Relaxed structures: Pbcm PbO(100) on C2/c SnNb2O6(100)

1 cell of PbO(100) on 1 of SnNb2O6(100), with [001] along [010]; the film is strained by +3.2% and +0.9% in the plane and −0.6% along its normal. The learned potential PET-MAD placed the film on the substrate, for up to three pairs of terminations. DFT then relaxed up to 6 Å on each side of the interface, with the rest of the substrate held and the rest of the film rigid, and the same atoms of each slab alone.

The interface (12 Nb, 52 O, 16 Pb and 6 Sn atoms), relaxed in r2SCAN+rVV10:
86
Lattice="4.8764 0 0 0 5.5504 0 0 0 61.44" pbc="T T F"
Sn 1.002 0.714 6.706
O 1.975 4.568 7.479
O 2.613 1.699 7.6
O 4.797 0.149 8.556
O 0.109 2.809 8.648
Nb 1.266 4.153 9.115
Nb 3.534 1.459 9.151
O 2.186 0.389 10.041
O 2.714 3.182 10.014
O 0.252 4.394 11.016
O 4.595 1.603 11.076
Nb 1.17 0.624 11.918
Nb 3.706 3.399 11.918
O 2.236 2.053 12.376
O 2.641 4.829 12.376
O 0.387 0.192 13.575
O 4.489 2.967 13.575
Sn 3.736 1.088 14.811
Sn 1.141 3.863 14.811
O 0.387 1.984 16.047
O 4.489 4.759 16.047
O 2.236 0.122 17.246
O 2.641 2.897 17.246
Nb 1.17 1.551 17.704
Nb 3.706 4.326 17.704
O 4.569 0.594 18.554
O 0.307 3.369 18.554
O 2.131 1.731 19.607
O 2.745 4.506 19.607
Nb 3.608 0.774 20.457
Nb 1.268 3.55 20.457
O 4.674 2.203 20.915
O 0.203 4.978 20.915
O 2.825 0.342 22.114
O 2.051 3.117 22.114
Sn 1.298 1.238 23.35
Sn 3.579 4.013 23.35
O 2.825 2.134 24.586
O 2.051 4.909 24.586
O 4.674 0.272 25.785
O 0.203 3.047 25.785
Nb 3.599 1.691 26.238
Nb 1.274 4.472 26.247
O 2.17 0.71 27.147
O 2.727 3.49 27.087
O 0.271 4.685 28.124
O 4.574 1.889 28.152
Nb 3.778 3.634 28.986
Nb 1.17 0.94 29.051
O 2.266 2.341 29.536
O 2.551 4.986 29.564
O 4.647 3.334 30.564
O 0.471 0.458 30.671
Sn 1.449 4.267 31.382
Pb 1.666 1.464 34.255
Pb 4.098 4.074 34.289
O 4.348 1.909 34.832
O 1.917 3.619 34.867
O 1.904 0.848 36.382
O 4.34 4.685 36.413
Pb 4.103 1.305 36.957
Pb 1.669 4.244 36.98
Pb 1.644 1.439 40.139
Pb 4.081 4.022 40.137
O 4.087 1.847 40.688
O 1.649 3.613 40.693
O 1.649 0.838 42.28
O 4.087 4.622 42.281
Pb 4.082 1.249 42.829
Pb 1.643 4.212 42.835
Pb 1.644 1.439 46.017
Pb 4.081 4.022 46.015
O 4.087 1.847 46.565
O 1.649 3.613 46.57
O 1.649 0.838 48.157
O 4.087 4.622 48.159
Pb 4.082 1.249 48.707
Pb 1.643 4.212 48.712
Pb 1.666 1.415 51.94
Pb 4.102 4.006 51.938
O 4.089 1.82 52.477
O 1.649 3.6 52.478
O 1.661 0.826 54.08
O 4.101 4.592 54.081
Pb 4.091 1.229 54.615
Pb 1.652 4.187 54.616

The strained slab of Pbcm PbO(100) alone (16 O and 16 Pb atoms), relaxed in r2SCAN+rVV10:
32
Lattice="4.8764 0 0 0 5.5504 0 0 0 33.6" pbc="T T F"
Pb 1.621 1.291 6.6
Pb 4.06 3.898 6.598
O 4.302 1.731 7.166
O 1.862 3.461 7.165
O 1.855 0.686 8.725
O 4.292 4.508 8.723
Pb 4.064 1.125 9.293
Pb 1.622 4.068 9.291
Pb 1.7 1.367 12.525
Pb 4.137 3.951 12.523
O 4.143 1.775 13.073
O 1.705 3.542 13.078
O 1.704 0.766 14.666
O 4.142 4.55 14.667
Pb 4.138 1.177 15.215
Pb 1.698 4.141 15.22
Pb 1.7 1.367 18.403
Pb 4.137 3.951 18.401
O 4.143 1.775 18.951
O 1.705 3.542 18.956
O 1.704 0.766 20.543
O 4.142 4.55 20.545
Pb 4.138 1.177 21.093
Pb 1.698 4.141 21.098
Pb 1.721 1.343 24.326
Pb 4.158 3.934 24.324
O 4.144 1.749 24.863
O 1.705 3.528 24.863
O 1.716 0.754 26.466
O 4.156 4.52 26.467
Pb 4.146 1.157 27.001
Pb 1.707 4.116 27.002
